Relaxed structures from a DFT study of gaseous MoPhCl5; name: pentachloro(phenyl)molybdenum

They can include metastable forms and fragments. An ion may have rearranged or come apart. Learned potentials proposed many of the starting structures.

The neutral form of MoPhCl5 (6 C, 5 Cl, 5 H and 1 Mo atoms, singlet), relaxed in ωB97X-D3(BJ):
17
pbc="F F F"
Mo -0.061 1.519 1.733
C 0.42 -1.344 0.332
C 0.499 -2.104 -0.835
C 0.102 -1.562 -2.06
C -0.379 -0.255 -2.115
C -0.47 0.516 -0.951
C -0.064 -0.041 0.268
H 0.745 -1.766 1.284
H 0.878 -3.129 -0.783
H 0.164 -2.162 -2.972
H -0.703 0.177 -3.065
H -0.859 1.534 -1.026
Cl -2.311 1.547 1.425
Cl -0.499 -0.334 3.055
Cl -0.185 3.645 0.924
Cl 2.091 1.471 1.048
Cl 0.631 2.289 3.737

The cation of MoPhCl5 (6 C, 5 Cl, 5 H and 1 Mo atoms, charge +1, doublet), relaxed in ωB97X-D3(BJ):
17
pbc="F F F"
Mo -0.314 1.97 2.501
C 0.929 -1.183 -0.019
C 0.381 -2.207 -0.793
C -0.377 -1.905 -1.927
C -0.591 -0.577 -2.304
C -0.054 0.464 -1.545
C 0.686 0.129 -0.414
H 1.541 -1.403 0.858
H 0.559 -3.248 -0.511
H -0.798 -2.714 -2.529
H -1.171 -0.345 -3.2
H -0.195 1.508 -1.835
Cl -1.767 2.093 0.892
Cl 0.214 -0.005 3.255
Cl 1.236 3.455 2.896
Cl 1.373 1.436 0.543
Cl -1.655 2.532 4.132

The anion of MoPhCl5 (6 C, 5 Cl, 5 H and 1 Mo atoms, charge -1, doublet), relaxed in ωB97X-D3(BJ):
17
pbc="F F F"
Mo -0.117 1.413 1.889
C 0.495 -1.201 0.237
C 0.497 -2.039 -0.879
C 0.03 -1.574 -2.112
C -0.439 -0.263 -2.207
C -0.442 0.572 -1.084
C 0.022 0.118 0.159
H 0.875 -1.58 1.189
H 0.871 -3.064 -0.784
H 0.034 -2.228 -2.99
H -0.808 0.121 -3.165
H -0.816 1.593 -1.185
Cl -2.385 1.415 1.6
Cl -0.42 -0.419 3.286
Cl -0.092 3.369 0.626
Cl 2.183 1.094 1.646
Cl 0.51 2.673 3.774

The neutral form of MoPhCl4 (6 C, 4 Cl, 5 H and 1 Mo atoms, doublet), relaxed in ωB97X-D3(BJ):
16
pbc="F F F"
Mo 0.185 0.325 2.392
C 0.997 -0.672 -0.266
C 0.975 -0.84 -1.652
C -0.084 -0.327 -2.403
C -1.115 0.376 -1.773
C -1.081 0.587 -0.394
C -0.025 0.057 0.354
H 1.806 -1.12 0.319
H 1.78 -1.395 -2.142
H -0.108 -0.477 -3.486
H -1.944 0.779 -2.361
H -1.871 1.166 0.09
Cl -1.582 0.647 3.731
Cl -0.262 -1.909 2.472
Cl 2.208 0.266 3.253
Cl 0.12 2.539 1.866

The cation of MoPhCl4 (6 C, 4 Cl, 5 H and 1 Mo atoms, charge +1, triplet), relaxed in ωB97X-D3(BJ):
16
pbc="F F F"
Mo -0.463 0.85 1.738
C 0.931 -1.073 0.28
C 1.567 -0.486 -0.815
C 0.819 0.15 -1.812
C -0.574 0.236 -1.715
C -1.244 -0.34 -0.633
C -0.482 -0.996 0.367
H 1.494 -1.599 1.055
H 2.656 -0.536 -0.89
H 1.329 0.596 -2.669
H -1.152 0.746 -2.491
H -2.334 -0.314 -0.555
Cl -2.526 1.502 2.134
Cl -1.298 -1.74 1.712
Cl 0.765 0.415 3.51
Cl 0.51 2.59 0.785

The anion of MoPhCl4 (6 C, 4 Cl, 5 H and 1 Mo atoms, charge -1, triplet), relaxed in ωB97X-D3(BJ):
16
pbc="F F F"
Mo 1.292 -2.029 -0.378
C -0.863 -0.282 0.874
C -1.591 0.887 1.106
C -1.306 2.048 0.381
C -0.274 2.039 -0.562
C 0.481 0.881 -0.764
C 0.189 -0.298 -0.058
H -1.12 -1.198 1.414
H -2.401 0.886 1.844
H -1.887 2.96 0.552
H -0.042 2.946 -1.13
H 1.315 0.894 -1.472
Cl 3.296 -0.755 -0.143
Cl 1.831 -3.235 1.48
Cl -0.745 -3.251 -0.6
Cl 1.823 -2.493 -2.545
